Relaxed surfaces of Hf2Pt9Pd4 (I4/m)

Miller indices refer to the conventional cell with roughly a = 6.3 Å, c = 11.9 Å. A slab's termination, or an adsorbate's site, needn't be the most stable one. Unless it was free, the lattice is the bulk crystal's, which may come from another functional.

A (123) slab with H added as an adsorbate (1 H, 8 Hf, 16 Pd and 36 Pt atoms), relaxed in r2SCAN with the first 30 atoms held:
61
Lattice="7.4044 0 0 -2.6925 13.8606 0 0 0 21.9743" pbc="T T F"
Pt 2.119 1.777 6.243
Pd 5.774 8.375 6.226
Pd 5.216 11.126 6.245
Pt 4.719 0.934 6.321
Pd -0.503 2.718 6.308
Pd 6.319 5.501 6.346
Pt 3.676 6.392 6.32
Pt 0.48 10.222 6.277
Pt 2.602 12.031 6.311
Pt -0.022 12.932 6.307
Pt 0.017 0.011 6.382
Pt 4.152 3.648 6.365
Hf 1.584 4.611 6.435
Pt 1.045 7.433 6.389
Hf 3.091 9.246 6.381
Hf 3.139 0.608 8.532
Pd 4.214 7.995 8.505
Hf -1.086 9.853 8.523
Pd 3.66 10.731 8.531
Pt 0.509 1.58 8.628
Pt 2.574 3.39 8.638
Pt -0.055 4.3 8.608
Pt 4.699 5.23 8.623
Pt 2.062 6.167 8.642
Pt -0.572 7.078 8.599
Pt 1.565 8.905 8.627
Pt 1.04 11.689 8.574
Pt -1.652 12.594 8.602
Pd 3.118 13.607 8.609
Pd 5.23 2.467 8.653
Pt 1.518 0.253 10.849
Pt 4.689 9.528 10.836
Pt 4.172 12.298 10.836
Pd 1.513 13.227 10.82
Hf 6.296 1.227 10.941
Pd 3.622 2.086 10.864
Pt 0.992 3.103 10.871
Pt 5.703 4.009 10.898
Pd 3.093 4.974 10.935
Hf 0.424 5.846 10.947
Pt 5.183 6.825 10.873
Pt -0.096 8.624 10.897
Pt 2.039 10.463 10.852
Pt -0.604 11.396 10.87
Pd 2.527 7.702 10.967
Hf 5.167 11.088 13.043
Pt 2.022 1.829 13.094
Hf 3.659 6.44 13.091
Pt 3.061 9.318 13.144
Pd 0.453 10.23 13.135
Pt 2.604 12.061 13.114
Pt 7.32 0.064 13.237
Pt 4.722 0.905 13.156
Pt 6.776 2.763 13.165
Pt 4.148 3.664 13.161
Pd 1.541 4.575 13.222
Pt 6.279 5.461 13.187
Pd 0.989 7.321 13.247
Pt 5.701 8.281 13.19
Pd -0.157 12.989 13.172
H -1.604 8.494 14.742

A (123) slab with H added as an adsorbate (1 H, 8 Hf, 16 Pd and 36 Pt atoms), relaxed in r2SCAN with the first 30 atoms held:
61
Lattice="7.4044 0 0 -2.6925 13.8606 0 0 0 21.9743" pbc="T T F"
Pt 2.119 1.777 6.243
Pd 5.774 8.375 6.226
Pd 5.216 11.126 6.245
Pt 4.719 0.934 6.321
Pd -0.503 2.718 6.308
Pd 6.319 5.501 6.346
Pt 3.676 6.392 6.32
Pt 0.48 10.222 6.277
Pt 2.602 12.031 6.311
Pt -0.022 12.932 6.307
Pt 0.017 0.011 6.382
Pt 4.152 3.648 6.365
Hf 1.584 4.611 6.435
Pt 1.045 7.433 6.389
Hf 3.091 9.246 6.381
Hf 3.139 0.608 8.532
Pd 4.214 7.995 8.505
Hf -1.086 9.853 8.523
Pd 3.66 10.731 8.531
Pt 0.509 1.58 8.628
Pt 2.574 3.39 8.638
Pt -0.055 4.3 8.608
Pt 4.699 5.23 8.623
Pt 2.062 6.167 8.642
Pt -0.572 7.078 8.599
Pt 1.565 8.905 8.627
Pt 1.04 11.689 8.574
Pt -1.652 12.594 8.602
Pd 3.118 13.607 8.609
Pd 5.23 2.467 8.653
Pt 1.51 0.256 10.849
Pt 4.675 9.523 10.825
Pt 4.163 12.302 10.832
Pd 1.504 13.229 10.818
Hf 6.29 1.225 10.939
Pd 3.618 2.09 10.869
Pt 0.988 3.107 10.878
Pt 5.695 4.018 10.895
Pd 3.072 4.968 10.94
Pt 5.17 6.787 10.857
Pt -0.092 8.613 10.885
Pt 2.033 10.466 10.852
Pt -0.614 11.392 10.867
Hf 0.42 5.842 10.953
Pd 2.522 7.7 10.969
Hf 5.15 11.087 13.042
Pt 2.013 1.835 13.091
Pt 4.148 3.68 13.148
Hf 3.65 6.461 13.096
Pt 5.669 8.305 13.082
Pd 0.419 10.211 13.128
Pt 2.585 12.053 13.109
Pt 7.309 0.053 13.237
Pt 4.707 0.9 13.155
Pt 6.765 2.74 13.151
Pt 6.279 5.452 13.24
Pt 3.033 9.307 13.154
Pd -0.167 12.989 13.166
Pd 1.543 4.598 13.27
Pd 0.966 7.346 13.293
H 0.224 5.931 14.215

A (123) slab with OH added as an adsorbate (1 H, 8 Hf, 1 O, 16 Pd and 36 Pt atoms), relaxed in r2SCAN with the first 30 atoms held:
62
Lattice="7.4044 0 0 -2.6925 13.8606 0 0 0 21.9743" pbc="T T F"
Pt 2.119 1.777 6.243
Pd 5.774 8.375 6.226
Pd 5.216 11.126 6.245
Pt 4.719 0.934 6.321
Pd -0.503 2.718 6.308
Pd 6.319 5.501 6.346
Pt 3.676 6.392 6.32
Pt 0.48 10.222 6.277
Pt 2.602 12.031 6.311
Pt -0.022 12.932 6.307
Pt 0.017 0.011 6.382
Pt 4.152 3.648 6.365
Hf 1.584 4.611 6.435
Pt 1.045 7.433 6.389
Hf 3.091 9.246 6.381
Hf 3.139 0.608 8.532
Pd 4.214 7.995 8.505
Hf -1.086 9.853 8.523
Pd 3.66 10.731 8.531
Pt 0.509 1.58 8.628
Pt 2.574 3.39 8.638
Pt -0.055 4.3 8.608
Pt 4.699 5.23 8.623
Pt 2.062 6.167 8.642
Pt -0.572 7.078 8.599
Pt 1.565 8.905 8.627
Pt 1.04 11.689 8.574
Pt -1.652 12.594 8.602
Pd 3.118 13.607 8.609
Pd 5.23 2.467 8.653
Pt 1.51 0.247 10.845
Pt 5.182 6.782 10.85
Pt 4.67 9.518 10.813
Pt 2.029 10.461 10.846
Pt 4.155 12.298 10.839
Pd 1.502 13.222 10.817
Hf 6.288 1.223 10.941
Pd 3.611 2.079 10.855
Pt 0.985 3.097 10.866
Pt 5.687 3.996 10.885
Hf 0.425 5.841 10.937
Pt -0.101 8.615 10.868
Pt -0.618 11.391 10.863
Pd 3.087 4.994 10.976
Pd 2.527 7.691 10.989
Hf 5.146 11.077 13.033
Pt 2.002 1.81 13.091
Pt 4.135 3.623 13.131
Pt 5.668 8.263 13.064
Pt 3.048 9.333 13.128
Pd 0.399 10.194 13.132
Pt 2.567 12.049 13.114
Pt 7.303 0.051 13.235
Pt 4.704 0.892 13.152
Pt 6.753 2.75 13.168
Pd 1.495 4.543 13.196
Pt 6.238 5.453 13.16
Pd 0.912 7.316 13.21
Pd -0.173 12.972 13.168
Hf 3.627 6.451 13.467
O 3.461 6.39 15.35
H 3.388 6.198 16.282

A (123) slab (8 Hf, 16 Pd and 36 Pt atoms), relaxed in r2SCAN with the first 30 atoms held:
60
Lattice="7.4044 0 0 -2.6925 13.8606 0 0 0 21.9743" pbc="T T F"
Pt 2.119 1.777 6.243
Pd 5.774 8.375 6.226
Pd 5.216 11.126 6.245
Pt 4.719 0.934 6.321
Pd -0.503 2.718 6.308
Pd 6.319 5.501 6.346
Pt 3.676 6.392 6.32
Pt 0.48 10.222 6.277
Pt 2.602 12.031 6.311
Pt -0.022 12.932 6.307
Pt 0.017 0.011 6.382
Pt 4.152 3.648 6.365
Hf 1.584 4.611 6.435
Pt 1.045 7.433 6.389
Hf 3.091 9.246 6.381
Hf 3.139 0.608 8.532
Pd 4.214 7.995 8.505
Hf -1.086 9.853 8.523
Pd 3.66 10.731 8.531
Pt 0.509 1.58 8.628
Pt 2.574 3.39 8.638
Pt -0.055 4.3 8.608
Pt 4.699 5.23 8.623
Pt 2.062 6.167 8.642
Pt -0.572 7.078 8.599
Pt 1.565 8.905 8.627
Pt 1.04 11.689 8.574
Pt -1.652 12.594 8.602
Pd 3.118 13.607 8.609
Pd 5.23 2.467 8.653
Pt 1.514 0.249 10.85
Pt 5.171 6.787 10.849
Pt 4.672 9.524 10.834
Pt 4.163 12.298 10.836
Pd 1.506 13.225 10.82
Hf 6.29 1.222 10.944
Pd 3.615 2.085 10.869
Pt 0.982 3.095 10.874
Pt 5.695 3.999 10.904
Pd 3.075 4.96 10.942
Pt -0.098 8.615 10.877
Pt 2.035 10.462 10.855
Pt -0.611 11.39 10.868
Hf 0.418 5.838 10.95
Pd 2.518 7.695 10.968
Hf 5.157 11.081 13.039
Pt 2.009 1.82 13.098
Hf 3.641 6.441 13.092
Pt 5.685 8.252 13.09
Pd 0.418 10.189 13.133
Pt 2.586 12.043 13.113
Pt 7.309 0.055 13.237
Pt 4.709 0.896 13.156
Pt 6.759 2.759 13.172
Pt 4.136 3.663 13.167
Pd 1.52 4.569 13.23
Pt 6.259 5.468 13.199
Pt 3.062 9.3 13.159
Pd -0.165 12.975 13.171
Pd 0.961 7.318 13.254
